Relaxed structures: Fm-3m Pt(110) on Pnma BaCl2(001)

10 cells of Pt(110) on 3 of BaCl2(001), with [001] along [100]; the film is strained by +1.5% and −0.6% in the plane and −0.3% along its normal. The learned potential PET-MAD placed the film on the substrate, for up to three pairs of terminations. DFT then relaxed up to 6 Å on each side of the interface, with the rest of the substrate held and the rest of the film rigid, and the same atoms of each slab alone.

The interface (Ba24Cl48Pt90), relaxed in r2SCAN+rVV10:
162
Lattice="0 7.8231 0 -14.1229 0 0 0 0 43.2" pbc="T T F"
Cl -10.596 7.705 6.54
Cl -5.889 7.705 6.54
Cl -1.181 7.705 6.54
Ba -12.951 5.918 7.219
Ba -8.244 5.918 7.219
Ba -3.536 5.918 7.219
Cl -12.953 2.825 7.28
Cl -8.245 2.825 7.28
Cl -3.538 2.825 7.28
Cl -10.595 4.966 8.848
Cl -5.888 4.966 8.848
Cl -1.18 4.966 8.848
Ba -10.606 1.917 9.132
Ba -5.898 1.917 9.132
Ba -1.19 1.917 9.132
Cl -12.951 7.586 9.794
Cl -8.244 7.586 9.794
Cl -3.536 7.586 9.794
Cl -12.944 3.673 11.229
Cl -8.236 3.673 11.229
Cl -3.529 3.673 11.229
Ba -10.592 5.859 11.741
Ba -5.885 5.859 11.741
Ba -1.177 5.859 11.741
Cl -10.592 1.125 12.209
Cl -5.885 1.125 12.209
Cl -1.177 1.125 12.209
Cl -12.946 6.699 13.512
Cl -8.238 6.699 13.512
Cl -3.531 6.699 13.512
Ba -12.946 1.964 13.98
Ba -8.238 1.964 13.98
Ba -3.531 1.964 13.98
Cl -10.592 4.143 14.476
Cl -5.885 4.143 14.476
Cl -1.177 4.143 14.476
Cl -10.592 0.231 15.957
Cl -5.885 0.231 15.957
Cl -1.177 0.231 15.957
Ba -12.946 5.876 16.452
Ba -8.238 5.876 16.452
Ba -3.531 5.876 16.452
Cl -12.946 2.787 16.92
Cl -8.238 2.787 16.92
Cl -3.531 2.787 16.92
Cl -10.592 5.036 18.224
Cl -5.885 5.036 18.224
Cl -1.177 5.036 18.224
Ba -10.592 1.947 18.692
Ba -5.885 1.947 18.692
Ba -1.177 1.947 18.692
Cl -12.947 7.564 19.202
Cl -8.202 7.564 19.222
Cl -3.568 7.564 19.221
Cl -12.948 3.58 20.547
Cl -8.236 3.717 20.652
Cl -3.538 3.718 20.652
Ba -10.64 5.833 21.172
Ba -1.135 5.834 21.172
Ba -5.888 5.892 21.171
Cl -10.544 1.001 21.578
Cl -5.887 1.02 21.648
Cl -1.231 1.001 21.578
Cl -12.948 6.528 23.068
Ba -12.949 1.718 23.318
Ba -8.255 1.931 23.362
Ba -3.52 1.932 23.362
Cl -8.397 6.633 23.397
Cl -3.381 6.634 23.396
Cl -10.779 3.857 23.541
Cl -0.997 3.858 23.539
Cl -5.889 3.954 23.498
Pt -11.466 3.63 25.841
Pt -0.322 3.63 25.841
Pt -8.694 7.428 25.755
Pt -3.094 7.428 25.755
Pt -11.551 7.482 25.827
Pt -5.894 7.509 25.814
Pt -0.238 7.482 25.827
Pt -8.686 3.65 25.937
Pt -5.894 3.62 25.862
Pt -3.103 3.65 25.937
Pt -12.956 1.648 26.958
Pt -10.11 1.602 26.978
Pt -7.311 1.615 27.009
Pt -4.478 1.615 27.009
Pt -1.679 1.603 26.978
Pt -12.957 5.554 27.031
Pt -10.132 5.58 27.098
Pt -7.284 5.577 27.097
Pt -4.505 5.577 27.098
Pt -1.657 5.58 27.098
Pt -11.553 3.578 28.445
Pt -0.238 3.578 28.445
Pt -8.731 7.524 28.45
Pt -3.06 7.524 28.45
Pt -5.896 3.573 28.475
Pt -11.559 7.529 28.509
Pt -5.895 7.527 28.509
Pt -0.232 7.529 28.51
Pt -8.72 3.577 28.56
Pt -3.07 3.577 28.56
Pt -10.14 1.639 29.842
Pt -7.309 1.63 29.849
Pt -4.482 1.63 29.849
Pt -1.652 1.639 29.842
Pt -12.957 1.661 29.838
Pt -12.957 5.538 29.849
Pt -10.139 5.553 29.866
Pt -7.308 5.561 29.867
Pt -4.483 5.561 29.867
Pt -1.652 5.553 29.866
Pt -11.545 3.596 31.239
Pt -8.721 3.596 31.239
Pt -5.896 3.596 31.239
Pt -3.071 3.596 31.239
Pt -0.247 3.596 31.239
Pt -11.545 7.508 31.239
Pt -8.721 7.508 31.239
Pt -5.896 7.508 31.239
Pt -3.071 7.508 31.239
Pt -0.247 7.508 31.239
Pt -12.956 1.641 32.594
Pt -10.131 1.641 32.594
Pt -7.306 1.641 32.594
Pt -4.482 1.641 32.594
Pt -1.657 1.641 32.594
Pt -12.956 5.553 32.594
Pt -10.131 5.553 32.594
Pt -7.306 5.553 32.594
Pt -4.482 5.553 32.594
Pt -1.657 5.553 32.594
Pt -11.542 3.598 33.972
Pt -8.717 3.598 33.972
Pt -5.893 3.598 33.972
Pt -3.068 3.598 33.972
Pt -0.243 3.598 33.972
Pt -11.542 7.51 33.972
Pt -8.717 7.51 33.972
Pt -5.893 7.51 33.972
Pt -3.068 7.51 33.972
Pt -0.243 7.51 33.972
Pt -12.951 1.642 35.467
Pt -10.126 1.642 35.467
Pt -7.302 1.642 35.467
Pt -4.477 1.642 35.467
Pt -1.653 1.642 35.467
Pt -12.951 5.553 35.467
Pt -10.126 5.553 35.467
Pt -7.302 5.553 35.467
Pt -4.477 5.553 35.467
Pt -1.653 5.553 35.467
Pt -11.535 3.598 36.638
Pt -8.711 3.598 36.638
Pt -5.886 3.598 36.638
Pt -3.062 3.598 36.638
Pt -0.237 3.598 36.638
Pt -11.535 7.51 36.638
Pt -8.711 7.51 36.638
Pt -5.886 7.51 36.638
Pt -3.062 7.51 36.638
Pt -0.237 7.51 36.638

The strained slab of Fm-3m Pt(110) alone (Pt90), relaxed in r2SCAN+rVV10:
90
Lattice="0 7.8231 0 -14.1229 0 0 0 0 24" pbc="T T F"
Pt -11.539 3.586 6.636
Pt -8.715 3.586 6.636
Pt -5.89 3.586 6.636
Pt -3.066 3.586 6.636
Pt -0.241 3.586 6.636
Pt -11.54 7.497 6.636
Pt -8.715 7.497 6.636
Pt -5.89 7.497 6.636
Pt -3.066 7.497 6.636
Pt -0.241 7.497 6.636
Pt -12.954 1.63 7.788
Pt -10.129 1.63 7.788
Pt -7.305 1.63 7.788
Pt -4.48 1.63 7.788
Pt -1.655 1.63 7.788
Pt -12.954 5.541 7.788
Pt -10.129 5.541 7.788
Pt -7.304 5.541 7.788
Pt -4.48 5.541 7.788
Pt -1.655 5.541 7.788
Pt -11.546 3.584 9.29
Pt -8.721 3.584 9.29
Pt -5.897 3.584 9.29
Pt -3.072 3.584 9.29
Pt -0.247 3.584 9.29
Pt -11.546 7.496 9.29
Pt -8.721 7.496 9.29
Pt -5.897 7.496 9.29
Pt -3.072 7.496 9.29
Pt -0.248 7.496 9.29
Pt -12.959 1.628 10.619
Pt -10.135 1.628 10.619
Pt -7.31 1.628 10.619
Pt -4.485 1.628 10.619
Pt -1.661 1.629 10.619
Pt -12.959 5.54 10.619
Pt -10.135 5.54 10.619
Pt -7.31 5.54 10.619
Pt -4.485 5.54 10.619
Pt -1.661 5.54 10.619
Pt -11.547 3.584 12.009
Pt -8.722 3.584 12.009
Pt -5.898 3.584 12.009
Pt -3.073 3.584 12.009
Pt -0.249 3.584 12.009
Pt -11.547 7.496 12.009
Pt -8.722 7.496 12.009
Pt -5.898 7.496 12.009
Pt -3.073 7.496 12.009
Pt -0.249 7.496 12.009
Pt -12.957 1.629 13.364
Pt -10.133 1.629 13.364
Pt -7.308 1.629 13.364
Pt -4.484 1.629 13.364
Pt -1.659 1.629 13.364
Pt -12.957 5.541 13.364
Pt -10.133 5.541 13.364
Pt -7.308 5.541 13.364
Pt -4.484 5.541 13.364
Pt -1.659 5.541 13.364
Pt -11.543 3.586 14.742
Pt -8.719 3.586 14.742
Pt -5.894 3.586 14.742
Pt -3.07 3.586 14.742
Pt -0.245 3.586 14.742
Pt -11.543 7.498 14.742
Pt -8.719 7.498 14.742
Pt -5.894 7.498 14.742
Pt -3.07 7.498 14.742
Pt -0.245 7.498 14.742
Pt -12.953 1.63 16.236
Pt -10.128 1.63 16.236
Pt -7.303 1.63 16.236
Pt -4.479 1.63 16.236
Pt -1.654 1.63 16.236
Pt -12.953 5.541 16.236
Pt -10.128 5.541 16.236
Pt -7.303 5.541 16.236
Pt -4.479 5.541 16.236
Pt -1.654 5.541 16.236
Pt -11.537 3.586 17.408
Pt -8.713 3.586 17.408
Pt -5.888 3.586 17.408
Pt -3.063 3.586 17.408
Pt -0.239 3.586 17.408
Pt -11.537 7.498 17.408
Pt -8.713 7.498 17.408
Pt -5.888 7.498 17.408
Pt -3.063 7.498 17.408
Pt -0.239 7.498 17.408
